Relaxed surfaces of Y3AlN2 (P63/mmc)

Miller indices refer to the conventional cell with roughly a = 3.5 Å, c = 21.0 Å. A slab's termination, or an adsorbate's site, needn't be the most stable one. Unless it was free, the lattice is the bulk crystal's, which may come from another functional.

A (10-10) slab (6 Al, 12 N and 18 Y atoms), relaxed in r2SCAN with the first 26 atoms held:
36
Lattice="3.4818 0 0 0 21.0402 0 0 0 27.3614" pbc="T T F"
Y 1.741 0 10.665
Al 1.741 5.26 10.665
Y 1.741 10.52 10.665
Y 0 2.744 11.67
Y 0 7.776 11.67
N 0 11.97 11.67
N 0 19.59 11.67
N 1.741 1.45 12.676
N 1.741 9.07 12.676
Y 1.741 13.264 12.676
Y 1.741 18.296 12.676
Y 0 0 13.681
Al 0 5.26 13.681
Y 0 10.52 13.681
Al 0 15.78 13.681
Y 1.741 2.744 14.686
Y 1.741 7.776 14.686
N 1.741 11.97 14.686
N 1.741 19.59 14.686
N 0 1.45 15.691
N 0 9.07 15.691
Y 0 13.264 15.691
Y 0 18.296 15.691
Y 1.741 0 16.696
Y 1.741 10.52 16.696
Al 1.741 15.78 16.696
Al 0 5.26 8.548
Y 1.741 2.681 8.714
Y 1.741 7.839 8.714
N 0 1.435 9.717
N 0 9.085 9.717
N 0 11.955 17.645
N 0 19.605 17.645
Y 1.741 13.201 18.647
Y 1.741 18.359 18.647
Al 0 15.78 18.813

A (10-10) slab (6 Al, 12 N and 18 Y atoms), relaxed in r2SCAN with the first 28 atoms held:
36
Lattice="3.4818 0 0 0 21.0402 0 0 0 27.3614" pbc="T T F"
Al 0 5.26 7.298
Y 1.741 2.681 7.464
Y 1.741 7.839 7.464
N 0 1.435 8.467
N 0 9.085 8.467
Y 1.741 0 9.415
Al 1.741 5.26 9.415
Y 1.741 10.52 9.415
Y 0 2.744 10.42
Y 0 7.776 10.42
N 0 11.97 10.42
N 0 19.59 10.42
N 1.741 1.45 11.426
N 1.741 9.07 11.426
Y 1.741 13.264 11.426
Y 1.741 18.296 11.426
Y 0 0 12.431
Al 0 5.26 12.431
Y 0 10.52 12.431
Al 0 15.78 12.431
Y 1.741 2.744 13.436
Y 1.741 7.776 13.436
N 1.741 11.97 13.436
N 1.741 19.59 13.436
N 0 1.45 14.441
N 0 9.07 14.441
Y 0 13.264 14.441
Y 0 18.296 14.441
Al 1.741 15.78 14.745
Y 1.741 0.021 15.361
Y 1.741 10.499 15.361
N 0 11.966 16.385
N 0 19.594 16.385
Al 0 15.78 16.856
Y 1.741 13.196 17.328
Y 1.741 18.364 17.328

A (10-10) slab with O added as an adsorbate (12 Al, 24 N, 1 O and 36 Y atoms), relaxed in r2SCAN with the first 56 atoms held:
73
Lattice="6.9636 0 0 0 21.0402 0 0 0 27.3614" pbc="T T F"
Al 0 5.26 7.298
Al 3.482 5.26 7.298
Y 1.741 2.681 7.464
Y 5.223 2.681 7.464
Y 1.741 7.839 7.464
Y 5.223 7.839 7.464
N 0 1.435 8.467
N 3.482 1.435 8.467
N 0 9.085 8.467
N 3.482 9.085 8.467
Y 1.741 0 9.415
Y 5.223 0 9.415
Al 1.741 5.26 9.415
Al 5.223 5.26 9.415
Y 1.741 10.52 9.415
Y 5.223 10.52 9.415
Y 0 2.744 10.42
Y 3.482 2.744 10.42
Y 0 7.776 10.42
Y 3.482 7.776 10.42
N 0 11.97 10.42
N 3.482 11.97 10.42
N 0 19.59 10.42
N 3.482 19.59 10.42
N 1.741 1.45 11.426
N 5.223 1.45 11.426
N 1.741 9.07 11.426
N 5.223 9.07 11.426
Y 1.741 13.264 11.426
Y 5.223 13.264 11.426
Y 1.741 18.296 11.426
Y 5.223 18.296 11.426
Y 0 0 12.431
Y 3.482 0 12.431
Al 0 5.26 12.431
Al 3.482 5.26 12.431
Y 0 10.52 12.431
Y 3.482 10.52 12.431
Al 0 15.78 12.431
Al 3.482 15.78 12.431
Y 1.741 2.744 13.436
Y 5.223 2.744 13.436
Y 1.741 7.776 13.436
Y 5.223 7.776 13.436
N 1.741 11.97 13.436
N 5.223 11.97 13.436
N 1.741 19.59 13.436
N 5.223 19.59 13.436
N 0 1.45 14.441
N 3.482 1.45 14.441
N 0 9.07 14.441
N 3.482 9.07 14.441
Y 0 13.264 14.441
Y 3.482 13.264 14.441
Y 0 18.296 14.441
Y 3.482 18.296 14.441
Al 1.573 15.775 15.343
Al 5.39 15.775 15.343
Y 1.749 0.01 15.376
Y 5.214 0.01 15.376
Y 1.743 10.495 15.352
Y 5.22 10.495 15.352
N 0 19.592 16.337
N 3.482 11.934 16.389
N 0 11.982 16.373
N 3.482 19.642 16.351
Al 3.482 15.734 17.315
Y 1.743 13.15 17.369
Y 5.221 13.15 17.369
Y 1.687 18.329 17.387
Y 5.277 18.329 17.387
Al 0 15.684 17.838
O 0 17.374 18.441

A (10-10) slab (12 Al, 24 N and 36 Y atoms), relaxed in r2SCAN with the first 56 atoms held:
72
Lattice="6.9636 0 0 0 21.0402 0 0 0 27.3614" pbc="T T F"
Al 0 5.26 7.298
Al 3.482 5.26 7.298
Y 1.741 2.681 7.464
Y 5.223 2.681 7.464
Y 1.741 7.839 7.464
Y 5.223 7.839 7.464
N 0 1.435 8.467
N 3.482 1.435 8.467
N 0 9.085 8.467
N 3.482 9.085 8.467
Y 1.741 0 9.415
Y 5.223 0 9.415
Al 1.741 5.26 9.415
Al 5.223 5.26 9.415
Y 1.741 10.52 9.415
Y 5.223 10.52 9.415
Y 0 2.744 10.42
Y 3.482 2.744 10.42
Y 0 7.776 10.42
Y 3.482 7.776 10.42
N 0 11.97 10.42
N 3.482 11.97 10.42
N 0 19.59 10.42
N 3.482 19.59 10.42
N 1.741 1.45 11.426
N 5.223 1.45 11.426
N 1.741 9.07 11.426
N 5.223 9.07 11.426
Y 1.741 13.264 11.426
Y 5.223 13.264 11.426
Y 1.741 18.296 11.426
Y 5.223 18.296 11.426
Y 0 0 12.431
Y 3.482 0 12.431
Al 0 5.26 12.431
Al 3.482 5.26 12.431
Y 0 10.52 12.431
Y 3.482 10.52 12.431
Al 0 15.78 12.431
Al 3.482 15.78 12.431
Y 1.741 2.744 13.436
Y 5.223 2.744 13.436
Y 1.741 7.776 13.436
Y 5.223 7.776 13.436
N 1.741 11.97 13.436
N 5.223 11.97 13.436
N 1.741 19.59 13.436
N 5.223 19.59 13.436
N 0 1.45 14.441
N 3.482 1.45 14.441
N 0 9.07 14.441
N 3.482 9.07 14.441
Y 0 13.264 14.441
Y 3.482 13.264 14.441
Y 0 18.296 14.441
Y 3.482 18.296 14.441
Al 1.74 15.78 14.725
Al 5.223 15.78 14.725
Y 1.741 0.021 15.359
Y 5.223 0.021 15.359
Y 1.741 10.499 15.359
Y 5.223 10.499 15.359
N 0 11.966 16.388
N 3.482 11.965 16.386
N 0 19.594 16.388
N 3.482 19.595 16.386
Al 0 15.78 16.845
Al 3.482 15.78 16.845
Y 1.741 13.19 17.33
Y 5.222 13.19 17.33
Y 1.741 18.37 17.33
Y 5.222 18.37 17.33

A (10-10) slab (6 Al, 12 N and 18 Y atoms), relaxed in RPBE with the first 20 atoms held:
36
Lattice="3.5116 0 0 0 21.2318 0 0 0 27.4645" pbc="T T F"
Y 0 2.765 11.705
Y 0 7.851 11.705
N 0 12.084 11.705
N 0 19.764 11.705
N 1.756 1.468 12.719
N 1.756 9.148 12.719
Y 1.756 13.381 12.719
Y 1.756 18.467 12.719
Y 0 0 13.732
Al 0 5.308 13.732
Y 0 10.616 13.732
Al 0 15.924 13.732
Y 1.756 2.765 14.746
Y 1.756 7.851 14.746
N 1.756 12.084 14.746
N 1.756 19.764 14.746
N 0 1.468 15.76
N 0 9.148 15.76
Y 0 13.381 15.76
Y 0 18.467 15.76
Y 1.756 2.684 8.792
Y 1.756 7.932 8.792
Al 0 5.308 9.239
N 0 1.464 9.72
N 0 9.152 9.72
Y 1.756 10.634 10.799
Y 1.756 21.213 10.799
Al 1.756 5.308 11.386
Al 1.756 15.924 16.078
Y 1.756 0.018 16.666
Y 1.756 10.597 16.666
N 0 12.08 17.744
N 0 19.768 17.744
Al 0 15.924 18.225
Y 1.756 13.3 18.673
Y 1.756 18.548 18.673

A (10-10) slab (6 Al, 12 N and 18 Y atoms), relaxed in RPBE with the first 20 atoms held:
36
Lattice="3.5116 0 0 0 21.2318 0 0 0 27.4645" pbc="T T F"
Y 1.756 2.684 7.542
Y 1.756 7.932 7.542
Al 0 5.308 7.989
N 0 1.464 8.47
N 0 9.152 8.47
Y 1.756 10.634 9.549
Y 1.756 21.213 9.549
Al 1.756 5.308 10.136
Y 0 2.765 10.455
Y 0 7.851 10.455
N 0 12.084 10.455
N 0 19.764 10.455
N 1.756 1.468 11.469
N 1.756 9.148 11.469
Y 1.756 13.381 11.469
Y 1.756 18.467 11.469
Y 0 0 12.482
Al 0 5.308 12.482
Y 0 10.616 12.482
Al 0 15.924 12.482
Y 1.756 2.724 13.544
Y 1.756 7.892 13.544
N 1.756 12.054 13.486
N 1.756 19.793 13.486
N 0 1.403 14.444
N 0 9.213 14.444
Y 0 13.395 14.477
Y 0 18.453 14.477
Al 1.756 15.924 14.811
Y 1.756 10.653 15.407
Y 1.756 21.195 15.407
N 0 12.098 16.472
N 0 19.75 16.472
Al 0 15.924 16.948
Y 1.756 13.332 17.4
Y 1.756 18.516 17.4

A (10-10) slab with O added as an adsorbate (12 Al, 24 N, 1 O and 36 Y atoms), relaxed in RPBE with the first 40 atoms held:
73
Lattice="7.0232 0 0 0 21.2318 0 0 0 27.4645" pbc="T T F"
Y 1.756 2.684 7.542
Y 5.267 2.684 7.542
Y 1.756 7.932 7.542
Y 5.267 7.932 7.542
Al 0 5.308 7.989
Al 3.512 5.308 7.989
N 0 1.464 8.47
N 3.512 1.464 8.47
N 0 9.152 8.47
N 3.512 9.152 8.47
Y 1.756 10.634 9.549
Y 5.267 10.634 9.549
Y 1.756 21.213 9.549
Y 5.267 21.213 9.549
Al 1.756 5.308 10.136
Al 5.267 5.308 10.136
Y 0 2.765 10.455
Y 3.512 2.765 10.455
Y 0 7.851 10.455
Y 3.512 7.851 10.455
N 0 12.084 10.455
N 3.512 12.084 10.455
N 0 19.764 10.455
N 3.512 19.764 10.455
N 1.756 1.468 11.469
N 5.267 1.468 11.469
N 1.756 9.148 11.469
N 5.267 9.148 11.469
Y 1.756 13.381 11.469
Y 5.267 13.381 11.469
Y 1.756 18.467 11.469
Y 5.267 18.467 11.469
Y 0 0 12.482
Y 3.512 0 12.482
Al 0 5.308 12.482
Al 3.512 5.308 12.482
Y 0 10.616 12.482
Y 3.512 10.616 12.482
Al 0 15.924 12.482
Al 3.512 15.924 12.482
Y 1.754 7.9 13.547
Y 5.269 7.9 13.547
N 1.766 12.09 13.498
N 5.257 12.09 13.498
N 1.77 19.75 13.499
N 5.254 19.75 13.499
Y 1.754 2.713 13.553
Y 5.269 2.713 13.553
N 0 1.403 14.431
N 3.512 1.396 14.43
N 0 9.224 14.443
N 3.512 9.228 14.441
Y 0 13.387 14.444
Y 0 18.458 14.416
Y 3.512 13.506 14.54
Y 3.512 18.343 14.562
Y 1.767 10.678 15.397
Y 5.257 10.678 15.397
Y 1.772 21.152 15.416
Y 5.251 21.152 15.416
Al 1.479 15.92 15.455
Al 5.544 15.92 15.455
N 0 19.734 16.409
N 3.512 19.788 16.445
N 0 12.132 16.457
N 3.512 12.082 16.492
Al 3.512 15.895 17.295
Y 1.746 13.307 17.448
Y 5.278 13.307 17.448
Y 1.678 18.481 17.471
Y 5.345 18.481 17.471
Al 0 15.826 18.083
O 0 17.567 18.624

A (10-10) slab (12 Al, 24 N and 36 Y atoms), relaxed in RPBE with the first 40 atoms held:
72
Lattice="7.0232 0 0 0 21.2318 0 0 0 27.4645" pbc="T T F"
Y 1.756 2.684 7.542
Y 5.267 2.684 7.542
Y 1.756 7.932 7.542
Y 5.267 7.932 7.542
Al 0 5.308 7.989
Al 3.512 5.308 7.989
N 0 1.464 8.47
N 3.512 1.464 8.47
N 0 9.152 8.47
N 3.512 9.152 8.47
Y 1.756 10.634 9.549
Y 5.267 10.634 9.549
Y 1.756 21.213 9.549
Y 5.267 21.213 9.549
Al 1.756 5.308 10.136
Al 5.267 5.308 10.136
Y 0 2.765 10.455
Y 3.512 2.765 10.455
Y 0 7.851 10.455
Y 3.512 7.851 10.455
N 0 12.084 10.455
N 3.512 12.084 10.455
N 0 19.764 10.455
N 3.512 19.764 10.455
N 1.756 1.468 11.469
N 5.267 1.468 11.469
N 1.756 9.148 11.469
N 5.267 9.148 11.469
Y 1.756 13.381 11.469
Y 5.267 13.381 11.469
Y 1.756 18.467 11.469
Y 5.267 18.467 11.469
Y 0 0 12.482
Y 3.512 0 12.482
Al 0 5.308 12.482
Al 3.512 5.308 12.482
Y 0 10.616 12.482
Y 3.512 10.616 12.482
Al 0 15.924 12.482
Al 3.512 15.924 12.482
Y 1.756 2.724 13.542
Y 5.268 2.724 13.542
Y 1.756 7.891 13.541
Y 5.268 7.891 13.541
N 1.756 12.05 13.49
N 5.267 12.05 13.49
N 1.756 19.798 13.49
N 5.267 19.798 13.49
N 0 1.407 14.445
N 3.512 1.406 14.445
N 0 9.209 14.445
N 3.512 9.209 14.445
Y 0 13.388 14.478
Y 3.512 13.389 14.479
Y 0 18.459 14.476
Y 3.512 18.458 14.477
Al 1.753 15.923 14.798
Al 5.271 15.923 14.798
Y 1.756 10.647 15.407
Y 5.267 10.647 15.407
Y 1.756 21.2 15.407
Y 5.267 21.2 15.407
N 0 12.094 16.48
N 3.512 12.092 16.476
N 0 19.753 16.478
N 3.512 19.755 16.475
Al 0 15.923 16.948
Al 3.512 15.923 16.94
Y 1.756 13.321 17.405
Y 5.267 13.321 17.405
Y 1.756 18.524 17.401
Y 5.267 18.524 17.401
